Relaxed structures: amorphous Ge5Se53Te42

A learned potential made each cell by melting and quenching, and DFT then relaxed it at 0 K.

A cell of the glass, with its volume free (Ge5Se53Te42), relaxed in r2SCAN+rVV10:
100
Lattice="14.7955 0 0 0 14.7955 0 0 0 14.7955" pbc="T T T"
Se 10.854 1.191 0.101
Te 1.928 14.079 0.066
Te 4.189 5.069 0.308
Se 12.793 3.945 0.486
Te 14.232 6.117 0.653
Se 10.821 11.275 0.705
Se 2.398 7.841 0.928
Se 8.176 4.917 1.18
Ge 12.209 9.389 1.277
Te 0.262 11.898 1.535
Te 6.655 2.053 1.651
Se 3.951 11.257 1.78
Se 0.884 2.823 1.912
Se 5.523 14.488 1.923
Se 10.902 7.504 1.955
Te 4.689 8.812 2.178
Se 2.972 2.11 2.642
Te 7.482 9.612 2.586
Se 4.595 5.067 2.832
Se 13.786 9.936 2.922
Se 11.799 13.36 3.009
Te 7.02 5.961 3.16
Se 14.354 6.187 3.202
Se 2.168 11.691 3.293
Se 12.536 2.538 3.799
Se 2.555 0.253 3.966
Se 9.305 0.393 4.071
Te 12.053 7.029 4.147
Te 13.508 14.756 4.452
Se 10.82 11.869 4.59
Te 7.425 11.467 4.66
Se 7.113 0.843 4.766
Se 9.113 4.327 4.836
Se 2.441 8.383 5.067
Se 14.487 12.245 5.118
Te 0.557 3.843 5.182
Se 4.964 11.419 5.335
Ge 7.502 2.893 5.918
Te 11.246 3.067 5.882
Se 5.634 7.246 5.945
Ge 10.025 13.748 5.873
Te 1.343 1.264 6.136
Ge 4.378 9.26 6.204
Se 5.399 3.652 6.476
Se 2.263 5.031 6.755
Te 0.698 8.639 6.839
Te 1.415 12.82 6.833
Te 7.96 7.457 7.057
Te 12.969 5.057 7.187
Se 11.913 14.495 7.192
Se 12.112 8.82 7.342
Se 8.196 13.044 7.286
Se 4.989 0.491 7.825
Te 10.205 10.38 7.806
Se 8.694 2.156 7.897
Se 0.996 6.365 8.226
Ge 7.346 0.244 8.349
Se 14.324 1.608 8.461
Se 3.769 9.603 8.473
Te 11.053 6.618 8.606
Se 14.513 12.607 8.762
Te 4.238 13.185 9.015
Te 6.53 4.323 9.119
Te 6.118 10.347 9.245
Se 7.114 7.99 9.391
Se 10.895 14.167 9.37
Te 11.429 11.76 9.92
Te 1.507 1.023 9.971
Se 0.798 10.977 10.06
Se 10.276 4.422 10.232
Te 4.44 5.775 10.171
Te 12.862 2.527 10.658
Se 7.684 14.786 10.708
Te 14.464 8.146 10.853
Te 0.915 3.756 11.13
Te 5.596 1.319 11.286
Te 8.101 4.889 11.468
Se 4.003 14.156 11.504
Te 2.311 8.398 11.647
Se 9.685 8.594 11.685
Te 13.938 0.076 11.754
Se 3.429 4.188 11.909
Se 8.73 10.796 11.885
Se 14.313 5.892 12.258
Se 5.498 8.184 12.322
Te 0.933 12.377 12.439
Te 11.716 4.383 12.895
Te 11.337 14.289 13.06
Te 5.265 10.41 13.483
Se 9.693 2.811 13.624
Te 13.018 11.651 13.681
Se 9.448 7.588 13.755
Se 13.34 9.005 14.022
Te 6.804 6.573 14.195
Te 2.185 9.814 14.172
Se 5.355 2.755 14.411
Te 8.146 10.451 14.472
Se 8.085 13.082 14.483
Se 5.839 13.738 14.542
Te 0.127 1.356 14.604

A cell of the glass, with its volume free (Ge5Se53Te42), relaxed in r2SCAN+rVV10:
100
Lattice="14.7743 0 0 0 14.7743 0 0 0 14.7743" pbc="T T T"
Se 2.079 0.291 0.095
Se 0.598 10.964 0.05
Se 6.738 1.432 0.155
Se 4.012 9.021 0.414
Te 3.191 4.069 0.586
Ge 2.961 11.176 0.633
Se 12.793 4.9 1.132
Te 0.989 2.14 1.442
Se 9.043 4.134 1.403
Te 0.949 6.388 1.531
Te 6.32 4.021 1.891
Se 13.615 8.051 2.144
Se 10.572 10.824 2.15
Se 6.801 9.669 2.423
Te 14.488 10.386 2.372
Te 9.795 7.011 2.502
Te 3.006 7.899 2.497
Te 5.95 13.044 2.504
Se 12.97 13.758 2.482
Te 8.353 14.731 2.558
Se 4.512 0.379 2.777
Se 3.196 11.969 2.792
Se 11.249 2.11 3.315
Ge 12.471 4.161 3.343
Se 6.173 6.111 3.514
Ge 11.338 12.491 3.682
Te 9.088 9.44 3.787
Se 5.198 9.982 4.213
Te 6.004 1.564 4.504
Se 14.025 14.344 4.521
Se 14.35 3.325 4.56
Se 3.01 4.095 4.609
Se 9.595 13.756 4.642
Se 11.554 5.851 4.716
Ge 12.81 1.57 5.031
Se 8.493 3.329 4.966
Te 1.577 9.262 5.385
Se 12.713 11.532 5.449
Ge 7.128 5.188 5.457
Te 12.02 9.095 5.495
Te 3.446 1.836 5.818
Te 1.305 5.384 6.105
Te 6.23 8.945 6.298
Se 2.903 7.403 6.509
Te 6.758 13.167 6.56
Se 8.685 6.549 6.654
Se 7.931 10.838 6.699
Te 10.253 4.348 6.829
Se 0.774 1.126 6.918
Se 5.257 4.859 6.908
Te 3.5 12.638 6.968
Se 11.749 1.606 7.121
Se 0.972 12.499 7.342
Se 0.623 10.174 7.612
Se 10.518 9.103 7.694
Se 10.396 13.146 7.901
Se 5.359 1.075 8.041
Te 13.739 6.845 8.363
Se 8.244 13.885 8.554
Te 14.219 1.992 8.867
Se 6.323 5.617 8.908
Se 11.946 5.195 9.008
Te 11.183 11.04 9.13
Te 8.571 3.559 9.245
Se 4.501 8.634 9.301
Se 4.318 12.312 9.333
Se 1.915 2.045 9.779
Se 13.539 14.33 9.815
Se 0.619 5.794 10.044
Te 5.077 14.693 10.179
Te 10.412 1.609 10.301
Te 4.282 4.789 10.344
Te 6.85 9.177 10.266
Te 9.746 6.394 10.667
Se 14.142 9.651 11.239
Te 1.675 10.765 11.401
Te 0.588 13.885 11.41
Te 3.153 8.401 11.457
Se 10.947 8.505 11.58
Se 7.326 7.108 11.668
Se 8.502 0.622 11.799
Te 6.016 3.282 11.827
Se 11.886 2.783 11.93
Se 2.043 3.125 11.909
Se 14.122 5.827 11.998
Se 7.425 12.458 12.252
Te 5.391 10.886 12.378
Se 11.635 14.175 12.989
Te 3.974 1.864 13.243
Te 14.61 8.074 13.224
Te 11.264 11.635 13.458
Se 3.841 12.643 13.768
Te 14.021 14.412 13.877
Te 9.056 1.962 13.95
Se 8.979 5.024 14.04
Te 11.591 8.053 14.038
Te 8.713 11.937 14.422
Te 13.37 2.501 14.649
Se 5.544 5.383 14.711
Te 8.74 7.735 14.728

A cell of the glass, with its volume free (Ge5Se53Te42), relaxed in r2SCAN+rVV10:
100
Lattice="14.8573 0 0 0 14.8573 0 0 0 14.8573" pbc="T T T"
Te 3.158 6.184 0.325
Te 6.014 9.153 0.6
Se 8.562 8.535 0.666
Te 12.08 4.939 0.996
Se 0.586 6.109 1.022
Se 7.895 3.887 1.119
Se 12.506 12.563 1.142
Se 1.575 2.553 1.286
Te 10.922 14.547 1.495
Te 3.916 3.839 1.791
Te 11.776 8.768 1.85
Te 9.526 10.632 1.772
Se 6.906 11.855 1.838
Se 1.356 12.473 1.837
Se 2.725 14.395 1.772
Te 5.952 0.614 2.065
Te 6.29 5.671 2.298
Se 2.067 8.919 2.284
Se 14.676 9.665 2.393
Te 3.612 10.984 2.412
Se 8.079 2.031 2.484
Se 11.425 3.177 2.854
Se 5.289 8.768 3.006
Se 9.742 13.809 3.623
Te 14.061 1.523 4.026
Te 9.9 4.941 4.027
Se 8.968 9.64 4.158
Se 14.593 10.934 4.39
Se 5.898 4.937 4.819
Te 2.745 7.035 4.965
Te 0.739 3.482 5.139
Se 0.088 7.043 5.226
Se 2.897 14.146 5.228
Se 7.371 6.742 5.392
Se 6.26 0.935 5.462
Se 5.885 11.766 5.482
Te 11.408 13.858 5.605
Te 0.343 14.295 5.558
Se 10.51 10.405 5.706
Se 3.63 9.041 5.902
Ge 14.231 9.182 5.951
Se 11.909 8.512 6.096
Se 11.463 1.424 6.321
Te 7.378 13.729 6.318
Te 10.971 5.147 6.556
Te 3.905 1.174 6.811
Se 3.318 5.337 7.026
Se 6.88 10.449 7.148
Te 2.012 11.812 7.06
Se 14.805 3.27 7.521
Se 7.451 6.735 7.7
Te 9.424 1.318 8.051
Te 8.773 4.432 8.094
Se 0.296 9.817 8.057
Te 1.215 0.974 8.32
Te 5.78 3.149 8.55
Se 13.214 12.808 8.484
Se 11.36 11.472 8.908
Te 1.836 5.988 8.985
Se 13.885 7.092 8.977
Se 5.414 10.657 8.965
Se 9.808 8.626 9.246
Te 2.57 13.174 9.331
Te 5.665 13.134 9.63
Se 2.619 8.359 9.654
Se 6.889 1.404 9.869
Te 12.549 5.064 9.871
Te 12.268 9.178 9.928
Se 8.367 12.81 10.01
Te 11.331 1.15 10.127
Se 2.685 2.068 10.238
Te 5.261 5.215 10.56
Ge 13.952 12.83 10.772
Se 0.834 3.219 11.173
Se 0.372 10.839 11.197
Se 14.792 0.03 11.49
Se 4.073 8.446 11.542
Te 8.647 8.764 11.489
Se 11.374 6.339 11.729
Ge 8.212 11.331 11.829
Se 9.801 0.755 12.079
Se 12.085 12.615 12.219
Te 8.592 4.538 12.291
Te 5.927 3.741 12.692
Se 2.114 4.627 12.763
Se 6.041 11.289 12.831
Se 2.989 12.98 13.226
Te 13.298 6.849 13.449
Se 9.827 2.691 13.458
Te 2.655 8.846 13.617
Te 1.049 11.455 13.719
Se 9.355 12.272 13.756
Te 13.162 3.266 13.911
Te 13.717 13.866 13.862
Te 6.252 0.224 14.221
Te 12.651 9.453 14.165
Te 2.111 0.406 14.271
Se 6.111 6.741 14.432
Ge 7.112 12.657 14.495
Ge 0.665 4.1 14.6

A cell of the glass, with its volume free (Ge5Se53Te42), relaxed in r2SCAN+rVV10:
100
Lattice="14.8957 0 0 0 14.8957 0 0 0 14.8957" pbc="T T T"
Se 0.25 3.863 0.235
Ge 0.584 0.22 0.427
Se 6.059 1.022 0.412
Te 6.877 8.366 0.417
Te 12.117 12.351 0.571
Te 9.573 8.983 0.704
Se 1.322 12.834 0.689
Se 7.123 5.911 1.037
Te 3.672 7.429 1.034
Se 11.624 5.37 1.411
Se 3.126 9.899 1.367
Se 2.301 1.513 1.514
Se 13.652 0.677 1.923
Te 10.754 3.001 2.323
Te 0.681 9.659 2.368
Te 6.515 11.858 2.44
Se 9.772 13.913 2.44
Te 6.927 2.676 2.516
Te 12.59 8.875 3.189
Te 13.155 6.117 3.34
Te 4.452 3.554 3.578
Te 8.988 11.837 3.684
Te 8.961 4.525 3.871
Se 1.999 13.467 3.86
Te 0.117 1.297 4.03
Te 4.295 9.87 4.134
Se 13.639 12.384 4.078
Te 9.475 0.857 4.288
Se 13.256 3.22 4.453
Se 1.766 4.94 4.556
Te 4.297 14.22 4.567
Te 1.589 9.443 4.99
Se 11.407 9.386 5.394
Se 11.684 0.373 5.611
Se 6.797 6.098 5.649
Te 3.957 1.811 5.688
Se 8.754 7.445 5.741
Te 11.7 12.737 5.694
Te 0.688 12.381 5.898
Se 9.567 3.329 5.996
Te 3.011 6.371 6.201
Te 14.559 4.077 6.544
Se 13.705 6.735 6.592
Se 4.949 10.297 6.713
Se 13.2 9.34 6.939
Se 0.28 14.877 7.146
Se 7.057 4.385 7.274
Te 6.532 12.868 7.547
Se 9.006 12.183 7.742
Se 8.475 8.535 7.81
Se 2.966 12.279 7.789
Se 3.375 4.406 7.928
Se 9.241 0.973 8.205
Se 5.105 8.497 8.171
Te 6.725 0.796 8.25
Te 12.453 3.214 8.328
Te 0.537 6.932 8.462
Se 5.391 5.069 8.899
Se 10.315 7.698 9.051
Se 3.57 1.127 9.208
Te 1.492 13.882 9.176
Te 11.714 9.797 9.399
Ge 9.633 13.823 9.378
Se 14.616 11.741 9.476
Se 11.936 14.329 9.701
Se 14.285 2.64 9.977
Se 8.862 4.374 9.991
Se 3.452 7.659 10.263
Se 13.887 6.743 10.535
Se 2.193 9.644 10.511
Te 3.898 11.536 10.558
Te 7.505 10.169 10.851
Te 7.042 2.685 10.972
Se 13.064 12.675 10.962
Se 4.681 0.285 11.094
Te 7.135 7.455 11.237
Se 8.158 13.516 11.198
Se 10.741 4.029 11.302
Ge 14.587 4.606 11.317
Se 2.034 4.319 11.613
Te 10.125 10.395 11.915
Te 8.742 0.935 12.344
Se 4.846 7.533 12.283
Se 3.064 0.557 12.844
Se 14.717 0.652 13.078
Te 10.529 8.006 13.231
Se 4.021 11.072 13.153
Te 0.825 11.532 13.499
Te 13.351 4.905 13.631
Se 11.152 13.799 13.583
Te 12.336 1.189 13.707
Te 9.707 3.685 13.736
Te 7.143 4.602 13.651
Ge 2.001 4.873 13.899
Se 1.896 7.256 14.072
Se 13.32 10.599 14.1
Te 5.215 13.122 14.099
Ge 3.961 1.801 14.716
Se 4.119 4.231 14.726
Se 7.307 11.851 14.866

A cell of the glass, with its volume free (Ge5Se53Te42), relaxed in r2SCAN+rVV10:
100
Lattice="14.8085 0 0 0 14.8085 0 0 0 14.8085" pbc="T T T"
Te 9.516 6.786 0.309
Te 11.751 10.232 0.282
Te 1.487 6.745 0.752
Se 7.294 12.334 0.799
Se 3.234 2.277 1.08
Te 13.21 5.425 1.168
Ge 8.794 14.12 1.164
Te 7.656 1.702 1.52
Se 14.326 11.187 1.533
Se 0.043 1.333 1.608
Te 5.436 4.943 1.573
Te 4.499 0.186 1.948
Se 11.458 3.568 1.938
Ge 2.729 11.498 1.99
Te 12.555 0.35 2.092
Se 4.811 10.456 2.594
Se 2.475 13.68 2.906
Se 3.533 3.659 2.992
Se 1.033 10.133 3.013
Se 8.735 5.514 3.086
Se 8.657 9.462 3.116
Te 10.767 11.339 3.242
Te 6.237 12.454 3.232
Se 14.733 5.222 3.336
Te 5.87 6.949 3.422
Se 9.67 13.708 3.395
Te 13.461 12.888 3.455
Se 11.941 8.01 3.585
Ge 9.635 7.504 4.105
Se 3.477 7.613 4.054
Te 12.198 2.803 4.247
Ge 13.241 6.401 4.772
Te 8.782 1.834 5.028
Te 7.51 4.374 5.134
Se 6.532 0.645 5.419
Se 1.55 1.239 5.381
Te 2.973 5.526 5.492
Se 2.553 11.903 5.543
Se 11.614 4.925 5.659
Te 8.185 11.074 5.833
Se 12.794 14.489 5.902
Se 0.004 7.554 6.143
Se 8.737 7.281 6.296
Se 13.024 11.142 6.363
Se 5.174 9.94 6.56
Se 3.909 13.579 6.709
Te 0.305 14.234 6.719
Se 2.796 10.045 6.934
Se 9.55 9.326 7.15
Te 2.124 2.802 7.322
Te 13.112 8.934 7.494
Se 14.659 3.865 7.639
Se 5.523 3.437 7.663
Se 11.547 1.592 7.8
Ge 5.322 11.975 7.807
Te 6.272 1.059 7.931
Se 3.433 6.479 7.859
Se 7.611 12.593 7.884
Se 5.703 7.019 8.123
Te 9.798 3.509 8.623
Te 12.036 12.522 8.891
Te 13.573 2.074 9.235
Se 10.648 7.015 9.312
Te 0.173 10.982 9.294
Te 6.943 5.141 9.525
Se 0.568 7.029 9.631
Se 11.726 4.956 9.726
Se 10.802 10.715 9.956
Se 4.704 11.848 10.092
Se 1.565 8.95 10.365
Te 6.764 10.292 10.456
Te 2.33 0.917 10.762
Se 3.68 4.694 10.823
Te 8.533 7.225 10.798
Se 12.401 14.204 10.943
Te 8.706 2.522 11.103
Se 13.891 6.342 11.404
Se 0.829 12.344 11.36
Te 1.497 3.4 11.49
Te 12.467 8.53 11.515
Se 5.572 8.381 11.677
Te 5.93 0.237 12.33
Te 13.354 12.364 12.511
Te 11.022 2.688 12.803
Te 8.67 12.36 12.763
Se 3.435 0.146 12.943
Se 13.857 2.06 12.979
Te 4.147 5.51 13.163
Te 11.229 5.438 13.302
Se 2.399 7.43 13.313
Se 13.84 9.425 13.489
Te 4.5 11.586 13.605
Te 6.851 2.423 13.696
Te 9.418 9.724 13.741
Te 5.716 9.173 14.148
Se 10.214 13.962 14.062
Se 0.267 0.5 14.235
Se 7.24 6.163 14.271
Se 2.143 11.348 14.488
Se 0.405 4.549 14.647

A cell of the glass, with its volume free (Ge5Se53Te42), relaxed in r2SCAN+rVV10:
100
Lattice="14.9023 0 0 0 14.9023 0 0 0 14.9023" pbc="T T T"
Se 8.178 8.48 0.364
Se 2.669 11.754 0.381
Te 3.11 1.148 0.51
Se 13.678 1.407 0.467
Te 11.255 9.091 0.728
Se 11.066 2.825 0.824
Te 7.482 1.598 0.947
Se 13.943 12.51 0.982
Se 13.868 9.333 1.071
Ge 11.67 11.84 1.109
Te 5.012 14.055 1.266
Se 8.898 3.671 1.444
Te 5.094 4.081 1.368
Te 14.746 6.979 1.363
Se 1.241 3.973 1.658
Se 3.016 5.534 1.944
Se 5.036 8.068 1.927
Te 11.042 5.96 2.253
Se 8.663 11.528 2.489
Te 7.628 7.588 2.704
Se 13.346 6.056 3.332
Se 4.928 0.865 3.384
Se 10.89 11.73 3.373
Se 0.967 0.662 3.562
Se 10.256 7.969 3.621
Te 7.374 13.434 3.596
Te 11.5 14.901 3.643
Se 0.548 2.982 3.709
Te 3.659 8.994 3.867
Se 3.792 11.541 3.964
Te 11.867 2.645 4.385
Se 6.205 4.997 4.508
Te 3.054 0.057 4.918
Se 6.998 9.009 4.96
Te 13.429 9.534 5.064
Se 14.711 11.793 5.15
Te 9.229 2.344 5.213
Te 4.661 3.237 5.468
Te 0.795 7.97 5.539
Te 5.664 12.335 5.529
Se 8.875 10.051 5.743
Te 8.451 4.907 5.794
Te 12.278 13.913 6.103
Se 3.666 6.788 6.516
Te 12.393 5.603 6.571
Te 0.049 4.546 6.911
Se 9.971 8.462 7.136
Te 1.268 11.643 7.23
Se 10.39 0.044 7.503
Te 6.302 0.412 7.553
Te 3.233 4.467 7.574
Se 0.405 0.44 7.89
Te 11.838 10.064 7.892
Se 11.059 4.157 8.242
Te 0.709 8.386 8.294
Se 6.639 8.087 8.387
Te 4.015 8.535 8.523
Se 13.665 1.772 8.906
Te 6.849 4.588 8.901
Se 0.62 5.843 9.025
Te 5.246 13.15 9.119
Se 7.65 12.068 9.261
Te 7.689 1.993 9.386
Te 14.337 11.743 9.406
Se 10.066 5.9 9.471
Te 11.864 0.098 9.622
Te 1.927 14.418 9.736
Se 10.252 10.364 10.047
Te 3.571 1.717 10.079
Se 11.934 6.963 10.399
Se 4.796 4.905 10.458
Se 7.384 8.224 10.6
Se 4.464 10.642 10.616
Ge 6.794 10.536 10.878
Se 1.741 3.211 10.972
Se 10.449 12.445 11.049
Te 0.24 8.074 11.478
Se 12.633 3.49 12.001
Se 12.626 11.881 12.023
Te 0.934 10.691 12.087
Se 13.627 14.037 12.28
Se 9.551 1.351 12.444
Se 5.488 5.475 12.665
Ge 11.516 6.586 12.734
Te 0.336 1.909 12.938
Se 7.749 11.389 12.932
Te 7.117 1.911 13.123
Se 1.782 6.738 13.144
Te 4.15 7.675 13.149
Se 11.208 8.935 13.051
Se 9.529 5.344 13.19
Se 2.052 0.037 13.384
Ge 10.683 3.237 13.361
Te 13.537 5.237 13.758
Se 4.439 12.459 13.863
Se 4.207 3.202 14.038
Se 2.061 9.713 14.355
Ge 12.946 14.273 14.581
Te 6.183 10.471 14.724
Se 10.632 13.626 14.842
